Relaxed structures from a DFT study of C at the Σ17 (410)[001] symmetric tilt grain boundary in fcc Cu

They can include metastable forms and reference structures, such as a clean host or a free molecule. Learned potentials proposed many of the starting structures, and made any amorphous part.

A periodic cell (CCu162), relaxed in r2SCAN with the first 27 atoms held:
163
Lattice="5.3635 -7.3714 0 5.3635 7.3714 0 0 0 23.923" pbc="T T T"
Cu 3.576 -4.219 0
Cu 7.151 -4.219 0
Cu 1.788 -2.368 0
Cu 5.363 -2.368 0
Cu 8.939 -2.368 0
Cu 3.576 -0.563 0
Cu 7.151 -0.563 0
Cu 5.363 3.152 0
Cu 5.363 6.808 0
Cu 5.363 -5.794 1.153
Cu 3.576 1.577 1.153
Cu 7.151 1.577 1.153
Cu 1.788 -0.205 1.53
Cu 5.363 -0.205 1.53
Cu 8.939 -0.205 1.53
Cu 3.576 -2.046 1.851
Cu 7.151 -2.046 1.851
Cu 5.363 5.325 1.851
Cu 3.576 -2.046 22.072
Cu 7.151 -2.046 22.072
Cu 5.363 5.325 22.072
Cu 1.788 -0.205 22.393
Cu 5.363 -0.205 22.393
Cu 8.939 -0.205 22.393
Cu 5.363 -5.794 22.77
Cu 3.576 1.577 22.77
Cu 7.151 1.577 22.77
Cu 5.364 -3.661 2.192
Cu 3.575 3.711 2.192
Cu 7.151 3.711 2.189
Cu 1.789 2.008 2.73
Cu 5.362 2.007 2.729
Cu 8.941 2.008 2.728
Cu 5.365 -7.178 3.201
Cu 3.577 0.192 3.201
Cu 7.152 0.19 3.202
Cu 1.79 -1.552 3.608
Cu 5.366 -1.552 3.609
Cu 8.941 -1.552 3.609
Cu 3.578 -3.252 4.017
Cu 7.153 -3.25 4.022
Cu 5.364 4.12 4.017
Cu 5.368 -4.966 4.431
Cu 3.575 2.405 4.431
Cu 7.153 2.406 4.421
Cu 1.791 0.652 4.886
Cu 5.366 0.651 4.883
Cu 8.943 0.652 4.883
Cu 3.578 -1.1 5.342
Cu 5.371 6.272 5.343
Cu 7.156 -1.1 5.35
Cu 5.368 -2.825 5.772
Cu 3.581 4.546 5.772
Cu 7.156 4.542 5.77
Cu 3.584 -4.548 6.168
Cu 7.157 -4.546 6.179
Cu 5.366 2.822 6.167
Cu 5.374 -6.274 6.598
Cu 3.577 1.097 6.598
Cu 7.157 1.103 6.59
Cu 5.367 -0.648 7.046
Cu 8.951 -0.646 7.045
Cu 1.796 -0.649 7.055
Cu 3.579 -2.411 7.509
Cu 7.159 -2.411 7.527
Cu 5.377 4.962 7.507
Cu 5.373 -4.122 7.933
Cu 7.158 3.244 7.924
Cu 3.583 3.25 7.932
Cu 5.368 1.552 8.325
Cu 8.95 1.552 8.325
Cu 1.797 1.556 8.352
Cu 3.581 -0.2 8.743
Cu 7.16 -0.183 8.725
Cu 5.378 7.171 8.743
Cu 1.797 -2.008 9.209
Cu 5.355 -1.993 9.185
Cu 8.968 -1.99 9.181
Cu 3.573 -3.719 9.761
Cu 7.16 -3.717 9.803
Cu 5.381 3.655 9.76
Cu 5.351 -5.361 10.084
Cu 3.607 2.011 10.084
Cu 7.159 2.025 10.087
Cu 1.799 0.194 10.435
Cu 5.374 0.211 10.408
Cu 8.95 0.212 10.409
Cu 3.582 -1.581 10.801
Cu 7.164 -1.527 10.756
Cu 5.378 5.791 10.803
C 7.162 -3.124 11.895
Cu 7.164 4.204 11.902
Cu 5.363 -6.823 11.961
Cu 3.6 0.547 11.961
Cu 7.16 0.562 11.957
Cu 1.802 2.3 11.963
Cu 5.412 2.334 11.963
Cu 8.909 2.331 11.964
Cu 5.21 -3.19 12.057
Cu 3.749 4.183 12.081
Cu 3.531 -1.583 13.124
Cu 7.154 -1.565 13.127
Cu 5.436 5.789 13.126
Cu 1.799 0.216 13.498
Cu 5.371 0.19 13.505
Cu 8.948 0.186 13.502
Cu 5.342 -5.36 13.837
Cu 3.617 2.012 13.837
Cu 7.16 2.001 13.84
Cu 7.16 -3.734 14.143
Cu 3.553 -3.724 14.167
Cu 5.402 3.649 14.166
Cu 5.347 -2.013 14.714
Cu 8.971 -2.013 14.709
Cu 1.799 -1.996 14.753
Cu 3.582 -0.2 15.182
Cu 7.158 -0.213 15.177
Cu 5.375 7.172 15.18
Cu 5.373 1.538 15.596
Cu 8.944 1.537 15.594
Cu 1.797 1.552 15.583
Cu 5.367 -4.131 15.991
Cu 3.588 3.241 15.991
Cu 7.157 3.237 15.999
Cu 3.583 -2.415 16.42
Cu 7.159 -2.421 16.389
Cu 5.37 4.958 16.418
Cu 5.367 -0.662 16.87
Cu 8.947 -0.661 16.868
Cu 1.795 -0.645 16.879
Cu 5.37 -6.28 17.327
Cu 3.582 1.092 17.327
Cu 7.157 1.087 17.323
Cu 7.157 -4.551 17.747
Cu 3.582 -4.555 17.752
Cu 5.368 2.817 17.753
Cu 5.371 -2.834 18.152
Cu 3.578 4.539 18.152
Cu 7.156 4.541 18.152
Cu 3.581 -1.103 18.582
Cu 7.155 -1.107 18.572
Cu 5.368 6.269 18.581
Cu 5.369 0.645 19.036
Cu 8.941 0.645 19.036
Cu 1.791 0.651 19.038
Cu 5.367 -4.971 19.494
Cu 3.577 2.4 19.494
Cu 7.154 2.4 19.494
Cu 3.579 -3.254 19.905
Cu 7.153 -3.254 19.905
Cu 5.365 4.117 19.905
Cu 1.79 -1.554 20.313
Cu 5.366 -1.555 20.313
Cu 8.94 -1.555 20.313
Cu 5.363 -7.181 20.722
Cu 3.578 0.191 20.723
Cu 7.153 0.19 20.719
Cu 1.788 2.007 21.195
Cu 5.364 2.005 21.192
Cu 8.94 2.005 21.192
Cu 5.364 -3.662 21.732
Cu 3.577 3.709 21.731
Cu 7.152 3.711 21.73

A periodic cell (CCu162), relaxed in r2SCAN with the first 27 atoms held:
163
Lattice="5.3635 -7.3714 0 5.3635 7.3714 0 0 0 23.923" pbc="T T T"
Cu 3.576 -4.219 0
Cu 7.151 -4.219 0
Cu 1.788 -2.368 0
Cu 5.363 -2.368 0
Cu 8.939 -2.368 0
Cu 3.576 -0.563 0
Cu 7.151 -0.563 0
Cu 5.363 3.152 0
Cu 5.363 6.808 0
Cu 5.363 -5.794 1.153
Cu 3.576 1.577 1.153
Cu 7.151 1.577 1.153
Cu 1.788 -0.205 1.53
Cu 5.363 -0.205 1.53
Cu 8.939 -0.205 1.53
Cu 3.576 -2.046 1.851
Cu 7.151 -2.046 1.851
Cu 5.363 5.325 1.851
Cu 3.576 -2.046 22.072
Cu 7.151 -2.046 22.072
Cu 5.363 5.325 22.072
Cu 1.788 -0.205 22.393
Cu 5.363 -0.205 22.393
Cu 8.939 -0.205 22.393
Cu 5.363 -5.794 22.77
Cu 3.576 1.577 22.77
Cu 7.151 1.577 22.77
Cu 5.364 -3.661 2.192
Cu 3.575 3.71 2.192
Cu 7.152 3.71 2.192
Cu 1.788 2.006 2.731
Cu 5.363 2.005 2.729
Cu 8.941 2.007 2.73
Cu 5.364 -7.181 3.202
Cu 3.576 0.191 3.2
Cu 7.153 0.19 3.2
Cu 1.789 -1.553 3.607
Cu 5.366 -1.551 3.611
Cu 8.942 -1.554 3.607
Cu 3.58 -3.251 4.022
Cu 7.152 -3.252 4.021
Cu 5.364 4.118 4.018
Cu 5.366 -4.968 4.433
Cu 3.576 2.401 4.428
Cu 7.155 2.402 4.426
Cu 1.788 0.648 4.887
Cu 8.944 0.648 4.886
Cu 5.368 0.654 4.883
Cu 3.575 -1.098 5.344
Cu 7.161 -1.097 5.343
Cu 5.367 6.267 5.349
Cu 5.369 -2.823 5.775
Cu 3.586 4.542 5.769
Cu 7.152 4.543 5.768
Cu 3.582 -4.551 6.174
Cu 7.155 -4.552 6.174
Cu 5.371 2.823 6.175
Cu 5.369 -6.282 6.601
Cu 3.578 1.097 6.596
Cu 7.163 1.099 6.596
Cu 5.371 -0.637 7.038
Cu 1.788 -0.658 7.062
Cu 8.955 -0.656 7.06
Cu 3.569 -2.408 7.503
Cu 7.175 -2.408 7.501
Cu 5.373 4.963 7.533
Cu 5.373 -4.136 7.92
Cu 3.582 3.247 7.921
Cu 7.161 3.248 7.923
Cu 1.792 1.541 8.339
Cu 8.953 1.542 8.341
Cu 5.369 1.551 8.338
Cu 3.575 -0.194 8.736
Cu 7.169 -0.19 8.735
Cu 5.375 7.169 8.76
Cu 5.376 -2.004 9.118
Cu 8.927 -2.014 9.242
Cu 1.82 -2.021 9.252
Cu 3.597 -3.722 9.744
Cu 7.153 -3.721 9.741
Cu 5.369 3.657 9.749
Cu 5.376 -5.339 10.11
Cu 3.579 2.048 10.092
Cu 7.165 2.052 10.093
Cu 1.807 0.183 10.433
Cu 5.374 0.229 10.405
Cu 8.942 0.19 10.43
Cu 3.661 -1.581 10.791
Cu 7.097 -1.582 10.793
Cu 5.369 5.78 10.809
Cu 5.374 -6.823 11.96
Cu 5.378 -3.229 11.953
C 5.382 -1.16 11.954
Cu 3.591 0.593 11.958
Cu 7.159 0.595 11.958
Cu 1.805 2.343 11.961
Cu 8.943 2.347 11.961
Cu 5.374 2.432 11.958
Cu 3.553 4.237 11.996
Cu 7.195 4.236 11.961
Cu 3.662 -1.587 13.124
Cu 7.086 -1.583 13.126
Cu 5.376 5.781 13.116
Cu 1.808 0.185 13.488
Cu 5.373 0.229 13.51
Cu 8.94 0.186 13.489
Cu 5.373 -5.341 13.811
Cu 3.58 2.049 13.826
Cu 7.163 2.046 13.828
Cu 3.595 -3.724 14.179
Cu 7.15 -3.723 14.179
Cu 5.371 3.656 14.173
Cu 1.824 -2.02 14.671
Cu 8.923 -2.019 14.67
Cu 5.373 -2.001 14.808
Cu 3.577 -0.195 15.183
Cu 7.166 -0.193 15.184
Cu 5.374 7.17 15.16
Cu 1.791 1.54 15.581
Cu 5.369 1.549 15.582
Cu 8.953 1.541 15.583
Cu 5.373 -4.137 16.002
Cu 3.58 3.247 15.998
Cu 7.161 3.247 15.998
Cu 3.569 -2.408 16.421
Cu 7.175 -2.408 16.419
Cu 5.37 4.965 16.384
Cu 1.787 -0.658 16.858
Cu 8.953 -0.658 16.857
Cu 5.37 -0.636 16.887
Cu 5.37 -6.283 17.32
Cu 3.574 1.096 17.325
Cu 7.163 1.097 17.325
Cu 7.156 -4.552 17.748
Cu 5.368 2.823 17.744
Cu 3.583 -4.551 17.75
Cu 5.368 -2.824 18.15
Cu 3.585 4.542 18.151
Cu 7.15 4.543 18.153
Cu 3.574 -1.097 18.579
Cu 7.16 -1.097 18.578
Cu 5.368 6.268 18.571
Cu 1.788 0.647 19.034
Cu 8.947 0.647 19.034
Cu 5.366 0.655 19.039
Cu 5.366 -4.969 19.49
Cu 3.576 2.402 19.495
Cu 7.154 2.402 19.494
Cu 3.577 -3.251 19.902
Cu 7.152 -3.25 19.902
Cu 5.365 4.119 19.903
Cu 1.788 -1.553 20.314
Cu 5.364 -1.551 20.312
Cu 8.942 -1.553 20.312
Cu 5.365 -7.182 20.722
Cu 3.575 0.191 20.723
Cu 7.153 0.191 20.722
Cu 1.787 2.008 21.193
Cu 5.365 2.008 21.194
Cu 8.94 2.007 21.191
Cu 5.362 -3.66 21.73
Cu 3.576 3.71 21.729
Cu 7.152 3.711 21.73

A periodic cell (CCu162), relaxed in r2SCAN with the first 27 atoms held:
163
Lattice="5.3635 -7.3714 0 5.3635 7.3714 0 0 0 23.923" pbc="T T T"
Cu 3.576 -4.219 0
Cu 7.151 -4.219 0
Cu 1.788 -2.368 0
Cu 5.363 -2.368 0
Cu 8.939 -2.368 0
Cu 3.576 -0.563 0
Cu 7.151 -0.563 0
Cu 5.363 3.152 0
Cu 5.363 6.808 0
Cu 5.363 -5.794 1.153
Cu 3.576 1.577 1.153
Cu 7.151 1.577 1.153
Cu 1.788 -0.205 1.53
Cu 5.363 -0.205 1.53
Cu 8.939 -0.205 1.53
Cu 3.576 -2.046 1.851
Cu 7.151 -2.046 1.851
Cu 5.363 5.325 1.851
Cu 3.576 -2.046 22.072
Cu 7.151 -2.046 22.072
Cu 5.363 5.325 22.072
Cu 1.788 -0.205 22.393
Cu 5.363 -0.205 22.393
Cu 8.939 -0.205 22.393
Cu 5.363 -5.794 22.77
Cu 3.576 1.577 22.77
Cu 7.151 1.577 22.77
Cu 5.364 -3.659 2.195
Cu 3.572 3.71 2.186
Cu 7.154 3.71 2.187
Cu 1.785 2.01 2.729
Cu 5.363 2.015 2.716
Cu 8.944 2.011 2.73
Cu 5.365 -7.175 3.2
Cu 3.572 0.194 3.194
Cu 7.157 0.194 3.194
Cu 1.784 -1.552 3.602
Cu 8.946 -1.552 3.602
Cu 5.368 -1.547 3.61
Cu 3.575 -3.248 4.023
Cu 7.157 -3.248 4.022
Cu 5.364 4.115 4.012
Cu 5.367 -4.961 4.438
Cu 3.576 2.404 4.423
Cu 7.156 2.405 4.423
Cu 1.785 0.652 4.883
Cu 5.367 0.669 4.859
Cu 8.949 0.652 4.884
Cu 3.564 -1.088 5.325
Cu 7.174 -1.087 5.327
Cu 5.367 6.272 5.343
Cu 5.369 -2.812 5.768
Cu 3.603 4.545 5.763
Cu 7.133 4.545 5.763
Cu 3.572 -4.551 6.174
Cu 7.168 -4.552 6.173
Cu 5.368 2.821 6.174
Cu 5.371 -6.286 6.603
Cu 3.571 1.099 6.594
Cu 7.165 1.099 6.594
Cu 5.368 -0.604 6.987
Cu 1.781 -0.65 7.065
Cu 8.963 -0.653 7.067
Cu 3.539 -2.395 7.456
Cu 7.203 -2.394 7.458
Cu 5.373 4.975 7.55
Cu 5.373 -4.15 7.866
Cu 7.146 3.248 7.933
Cu 3.593 3.252 7.935
Cu 1.8 1.528 8.347
Cu 8.943 1.524 8.345
Cu 5.369 1.552 8.323
Cu 7.166 -0.198 8.749
Cu 3.577 -0.197 8.752
Cu 5.374 7.182 8.785
Cu 5.372 -1.926 8.988
Cu 1.834 -2.012 9.266
Cu 8.912 -2.01 9.269
Cu 3.579 -3.733 9.674
Cu 7.164 -3.731 9.692
Cu 5.372 3.657 9.778
Cu 5.371 -5.312 10.133
Cu 3.577 2.045 10.116
Cu 7.169 2.043 10.115
Cu 5.374 0.276 10.393
C 5.362 -3.2 10.471
Cu 1.82 0.169 10.452
Cu 8.927 0.17 10.452
Cu 3.806 -1.668 10.834
Cu 6.942 -1.657 10.833
Cu 5.377 5.79 10.816
Cu 5.373 -6.815 11.967
Cu 3.597 0.514 11.956
Cu 7.151 0.518 11.958
Cu 1.838 2.346 11.991
Cu 5.371 2.337 11.974
Cu 8.91 2.348 11.991
Cu 3.627 4.214 11.957
Cu 7.114 4.211 11.986
Cu 5.38 -3.206 12.405
Cu 3.515 -1.591 13.149
Cu 7.239 -1.591 13.148
Cu 5.367 5.788 13.129
Cu 1.795 0.201 13.503
Cu 5.373 0.157 13.502
Cu 8.95 0.205 13.505
Cu 3.597 2.012 13.818
Cu 7.147 2.016 13.819
Cu 5.374 -5.363 13.858
Cu 3.561 -3.734 14.207
Cu 7.187 -3.734 14.209
Cu 5.369 3.646 14.171
Cu 1.769 -2.015 14.737
Cu 5.375 -2.023 14.712
Cu 8.975 -2.012 14.744
Cu 3.58 -0.208 15.189
Cu 7.163 -0.207 15.188
Cu 5.372 7.168 15.19
Cu 1.805 1.529 15.6
Cu 5.371 1.526 15.582
Cu 8.94 1.531 15.602
Cu 5.373 -4.134 16.011
Cu 3.593 3.229 16.001
Cu 7.149 3.231 16.002
Cu 3.577 -2.414 16.419
Cu 7.165 -2.414 16.422
Cu 5.371 4.952 16.435
Cu 1.792 -0.662 16.881
Cu 5.369 -0.669 16.87
Cu 8.948 -0.659 16.884
Cu 5.37 -6.281 17.329
Cu 3.586 1.084 17.332
Cu 7.152 1.085 17.332
Cu 3.578 -4.556 17.75
Cu 7.16 -4.556 17.751
Cu 5.368 2.808 17.755
Cu 5.367 -2.836 18.158
Cu 3.581 4.534 18.161
Cu 7.156 4.534 18.162
Cu 3.579 -1.105 18.585
Cu 7.155 -1.106 18.585
Cu 5.369 6.27 18.587
Cu 1.792 0.647 19.041
Cu 5.367 0.641 19.04
Cu 8.941 0.646 19.04
Cu 5.365 -4.974 19.498
Cu 3.577 2.396 19.497
Cu 7.154 2.396 19.497
Cu 3.577 -3.258 19.907
Cu 7.152 -3.258 19.906
Cu 5.367 4.117 19.905
Cu 1.79 -1.555 20.317
Cu 5.365 -1.556 20.315
Cu 8.941 -1.555 20.317
Cu 5.364 -7.182 20.727
Cu 3.578 0.19 20.726
Cu 7.152 0.189 20.725
Cu 1.789 2.006 21.196
Cu 5.365 2.004 21.19
Cu 8.94 2.005 21.195
Cu 5.364 -3.661 21.734
Cu 3.577 3.709 21.731
Cu 7.151 3.709 21.732

A periodic cell (CCu162), relaxed in r2SCAN with the first 27 atoms held:
163
Lattice="5.3635 -7.3714 0 5.3635 7.3714 0 0 0 23.923" pbc="T T T"
Cu 3.576 -4.219 0
Cu 7.151 -4.219 0
Cu 1.788 -2.368 0
Cu 5.363 -2.368 0
Cu 8.939 -2.368 0
Cu 3.576 -0.563 0
Cu 7.151 -0.563 0
Cu 5.363 3.152 0
Cu 5.363 6.808 0
Cu 5.363 -5.794 1.153
Cu 3.576 1.577 1.153
Cu 7.151 1.577 1.153
Cu 1.788 -0.205 1.53
Cu 5.363 -0.205 1.53
Cu 8.939 -0.205 1.53
Cu 3.576 -2.046 1.851
Cu 7.151 -2.046 1.851
Cu 5.363 5.325 1.851
Cu 3.576 -2.046 22.072
Cu 7.151 -2.046 22.072
Cu 5.363 5.325 22.072
Cu 1.788 -0.205 22.393
Cu 5.363 -0.205 22.393
Cu 8.939 -0.205 22.393
Cu 5.363 -5.794 22.77
Cu 3.576 1.577 22.77
Cu 7.151 1.577 22.77
Cu 5.364 -3.662 2.19
Cu 3.575 3.71 2.187
Cu 7.152 3.71 2.187
Cu 1.788 2.005 2.728
Cu 5.363 2.006 2.726
Cu 8.94 2.005 2.728
Cu 5.365 -7.182 3.197
Cu 3.575 0.188 3.198
Cu 7.153 0.188 3.198
Cu 1.79 -1.553 3.604
Cu 5.365 -1.556 3.601
Cu 8.941 -1.553 3.604
Cu 3.576 -3.256 4.013
Cu 7.155 -3.256 4.013
Cu 5.364 4.117 4.013
Cu 5.366 -4.972 4.429
Cu 3.58 2.398 4.421
Cu 7.151 2.398 4.421
Cu 1.791 0.648 4.882
Cu 5.367 0.643 4.877
Cu 8.941 0.648 4.883
Cu 3.582 -1.106 5.339
Cu 7.155 -1.106 5.338
Cu 5.368 6.272 5.338
Cu 5.369 -2.833 5.754
Cu 3.583 4.541 5.759
Cu 7.155 4.541 5.758
Cu 3.571 -4.553 6.163
Cu 7.167 -4.554 6.163
Cu 5.369 2.813 6.165
Cu 5.369 -6.278 6.592
Cu 3.588 1.086 6.588
Cu 7.15 1.086 6.59
Cu 1.798 -0.655 7.042
Cu 5.372 -0.667 7.048
Cu 8.944 -0.656 7.043
Cu 3.582 -2.413 7.501
Cu 7.161 -2.413 7.501
Cu 5.372 4.963 7.493
Cu 5.37 -4.128 7.895
Cu 3.602 3.242 7.912
Cu 7.141 3.241 7.912
Cu 1.81 1.54 8.318
Cu 5.37 1.524 8.332
Cu 8.932 1.538 8.318
Cu 3.59 -0.214 8.736
Cu 7.155 -0.216 8.737
Cu 5.374 7.174 8.728
Cu 1.783 -2.002 9.189
Cu 5.372 -2.03 9.218
Cu 8.965 -2.004 9.193
Cu 3.534 -3.713 9.695
Cu 7.209 -3.712 9.693
Cu 5.375 3.663 9.751
Cu 5.37 -5.334 10.036
Cu 3.619 2.017 10.085
Cu 7.125 2.013 10.083
Cu 1.812 0.193 10.401
Cu 5.373 0.15 10.425
Cu 8.938 0.191 10.402
Cu 3.546 -1.593 10.802
Cu 7.2 -1.595 10.802
Cu 5.377 5.806 10.799
Cu 5.376 -6.826 11.95
C 5.373 -4.861 11.953
Cu 5.372 -2.934 12.017
Cu 3.589 0.547 11.957
Cu 7.158 0.544 11.957
Cu 5.374 2.333 11.957
Cu 1.931 2.44 11.957
Cu 8.817 2.438 11.955
Cu 3.687 4.242 11.967
Cu 7.064 4.24 11.971
Cu 3.529 -1.582 13.127
Cu 7.215 -1.583 13.128
Cu 5.373 5.813 13.122
Cu 1.805 0.204 13.517
Cu 5.372 0.153 13.492
Cu 8.942 0.203 13.515
Cu 3.618 2.019 13.83
Cu 7.126 2.016 13.831
Cu 5.376 -5.332 13.872
Cu 3.536 -3.71 14.223
Cu 7.207 -3.708 14.226
Cu 5.373 3.666 14.166
Cu 1.775 -1.998 14.734
Cu 5.37 -2.023 14.7
Cu 8.97 -1.997 14.733
Cu 3.585 -0.208 15.186
Cu 7.158 -0.208 15.185
Cu 5.373 7.18 15.196
Cu 1.809 1.543 15.603
Cu 5.37 1.528 15.587
Cu 8.936 1.543 15.602
Cu 5.371 -4.128 16.018
Cu 3.603 3.243 16.005
Cu 7.14 3.241 16.003
Cu 3.579 -2.41 16.419
Cu 7.162 -2.409 16.419
Cu 5.372 4.966 16.43
Cu 1.797 -0.651 16.882
Cu 5.37 -0.664 16.871
Cu 8.944 -0.651 16.882
Cu 5.37 -6.274 17.332
Cu 3.587 1.089 17.332
Cu 7.152 1.089 17.331
Cu 3.572 -4.551 17.757
Cu 7.167 -4.55 17.757
Cu 5.37 2.816 17.756
Cu 5.368 -2.833 18.163
Cu 3.584 4.544 18.161
Cu 7.154 4.542 18.161
Cu 3.582 -1.102 18.583
Cu 7.154 -1.101 18.583
Cu 5.368 6.276 18.585
Cu 1.793 0.65 19.04
Cu 5.367 0.645 19.043
Cu 8.942 0.649 19.04
Cu 5.365 -4.97 19.495
Cu 3.582 2.4 19.499
Cu 7.151 2.399 19.5
Cu 3.576 -3.253 19.908
Cu 7.155 -3.253 19.908
Cu 5.367 4.119 19.908
Cu 1.79 -1.551 20.316
Cu 5.365 -1.553 20.317
Cu 8.941 -1.552 20.316
Cu 5.364 -7.18 20.727
Cu 3.577 0.191 20.724
Cu 7.153 0.189 20.725
Cu 1.789 2.006 21.194
Cu 5.365 2.007 21.196
Cu 8.94 2.006 21.194
Cu 5.364 -3.662 21.732
Cu 3.577 3.71 21.734
Cu 7.152 3.711 21.734

A periodic cell (CCu161), relaxed in r2SCAN with the first 27 atoms held:
162
Lattice="5.3635 -7.3714 0 5.3635 7.3714 0 0 0 23.923" pbc="T T T"
Cu 3.576 -4.219 0
Cu 7.151 -4.219 0
Cu 1.788 -2.368 0
Cu 5.363 -2.368 0
Cu 8.939 -2.368 0
Cu 3.576 -0.563 0
Cu 7.151 -0.563 0
Cu 5.363 3.152 0
Cu 5.363 6.808 0
Cu 5.363 -5.794 1.153
Cu 3.576 1.577 1.153
Cu 7.151 1.577 1.153
Cu 1.788 -0.205 1.53
Cu 5.363 -0.205 1.53
Cu 8.939 -0.205 1.53
Cu 3.576 -2.046 1.851
Cu 7.151 -2.046 1.851
Cu 5.363 5.325 1.851
Cu 3.576 -2.046 22.072
Cu 7.151 -2.046 22.072
Cu 5.363 5.325 22.072
Cu 1.788 -0.205 22.393
Cu 5.363 -0.205 22.393
Cu 8.939 -0.205 22.393
Cu 5.363 -5.794 22.77
Cu 3.576 1.577 22.77
Cu 7.151 1.577 22.77
Cu 5.362 -3.661 2.203
Cu 3.577 3.708 2.205
Cu 7.151 3.708 2.206
Cu 1.789 2.005 2.74
Cu 5.364 2.004 2.749
Cu 8.939 2.004 2.743
Cu 5.365 -7.179 3.21
Cu 3.579 0.194 3.21
Cu 7.149 0.194 3.212
Cu 1.794 -1.549 3.621
Cu 5.364 -1.55 3.624
Cu 8.938 -1.548 3.622
Cu 3.58 -3.251 4.039
Cu 7.15 -3.251 4.038
Cu 5.365 4.12 4.037
Cu 5.368 -4.964 4.449
Cu 3.573 2.402 4.457
Cu 7.158 2.402 4.459
Cu 1.791 0.657 4.902
Cu 5.365 0.655 4.92
Cu 8.944 0.656 4.904
Cu 3.588 -1.088 5.368
Cu 7.147 -1.089 5.369
Cu 5.369 6.275 5.361
Cu 5.371 -2.822 5.806
Cu 3.573 4.548 5.79
Cu 7.163 4.548 5.79
Cu 3.595 -4.548 6.219
Cu 7.145 -4.546 6.219
Cu 5.369 2.822 6.203
Cu 5.37 -6.267 6.626
Cu 3.566 1.101 6.643
Cu 7.174 1.1 6.643
Cu 1.794 -0.641 7.069
Cu 5.371 -0.63 7.116
Cu 8.947 -0.643 7.072
Cu 3.591 -2.382 7.54
Cu 7.154 -2.383 7.546
Cu 5.371 4.961 7.525
Cu 3.569 3.249 7.949
Cu 7.179 3.249 7.947
Cu 5.37 -4.124 7.998
Cu 1.754 1.542 8.428
Cu 5.375 1.544 8.363
Cu 8.987 1.537 8.429
Cu 3.516 -0.16 8.822
Cu 7.229 -0.165 8.824
Cu 5.373 7.166 8.752
Cu 1.792 -1.99 9.214
Cu 5.37 -1.972 9.247
Cu 8.96 -1.994 9.227
Cu 5.378 3.642 9.75
Cu 3.592 -3.69 9.767
Cu 7.15 -3.69 9.768
Cu 3.566 2.046 10.114
Cu 7.182 2.04 10.113
Cu 5.372 -5.29 10.303
Cu 5.373 0.207 10.434
Cu 1.611 0.244 10.65
Cu 9.141 0.232 10.652
Cu 3.548 -1.559 10.812
Cu 7.193 -1.561 10.811
Cu 5.387 5.75 10.807
C 5.376 -7.327 11.954
Cu 5.374 -3.108 11.96
Cu 3.595 0.575 11.959
Cu 7.156 0.573 11.958
Cu 5.375 2.371 11.958
Cu 1.876 2.483 11.96
Cu 8.871 2.476 11.958
Cu 3.626 4.233 11.954
Cu 7.128 4.23 11.989
Cu 3.555 -1.556 13.109
Cu 7.2 -1.562 13.108
Cu 5.372 5.753 13.108
Cu 1.604 0.245 13.263
Cu 9.144 0.246 13.264
Cu 5.375 0.21 13.483
Cu 5.373 -5.282 13.624
Cu 3.565 2.043 13.806
Cu 7.18 2.041 13.805
Cu 3.59 -3.688 14.15
Cu 7.154 -3.689 14.157
Cu 5.372 3.644 14.167
Cu 1.788 -1.99 14.695
Cu 5.374 -1.969 14.673
Cu 8.961 -1.99 14.699
Cu 3.515 -0.16 15.095
Cu 7.23 -0.164 15.095
Cu 5.373 7.173 15.166
Cu 1.755 1.54 15.494
Cu 8.987 1.54 15.494
Cu 5.373 1.545 15.556
Cu 5.37 -4.121 15.924
Cu 3.57 3.25 15.971
Cu 7.175 3.25 15.97
Cu 3.589 -2.382 16.375
Cu 7.154 -2.381 16.377
Cu 5.374 4.964 16.396
Cu 1.793 -0.641 16.849
Cu 5.369 -0.627 16.806
Cu 8.949 -0.641 16.851
Cu 5.369 -6.267 17.296
Cu 3.567 1.101 17.276
Cu 7.173 1.099 17.276
Cu 3.592 -4.546 17.702
Cu 7.147 -4.544 17.702
Cu 5.37 2.823 17.717
Cu 5.368 -2.819 18.114
Cu 3.575 4.55 18.132
Cu 7.164 4.548 18.131
Cu 3.587 -1.088 18.551
Cu 7.148 -1.086 18.551
Cu 5.368 6.277 18.562
Cu 1.791 0.657 19.017
Cu 5.367 0.656 19.001
Cu 8.943 0.656 19.018
Cu 5.365 -4.964 19.472
Cu 3.575 2.403 19.463
Cu 7.158 2.402 19.464
Cu 3.58 -3.248 19.883
Cu 7.151 -3.248 19.883
Cu 5.366 4.122 19.886
Cu 1.793 -1.548 20.3
Cu 5.366 -1.549 20.296
Cu 8.936 -1.548 20.3
Cu 5.364 -7.178 20.713
Cu 3.58 0.195 20.71
Cu 7.15 0.194 20.712
Cu 1.789 2.007 21.179
Cu 5.364 2.004 21.174
Cu 8.939 2.007 21.181
Cu 5.365 -3.66 21.717
Cu 3.576 3.709 21.716
Cu 7.151 3.709 21.717
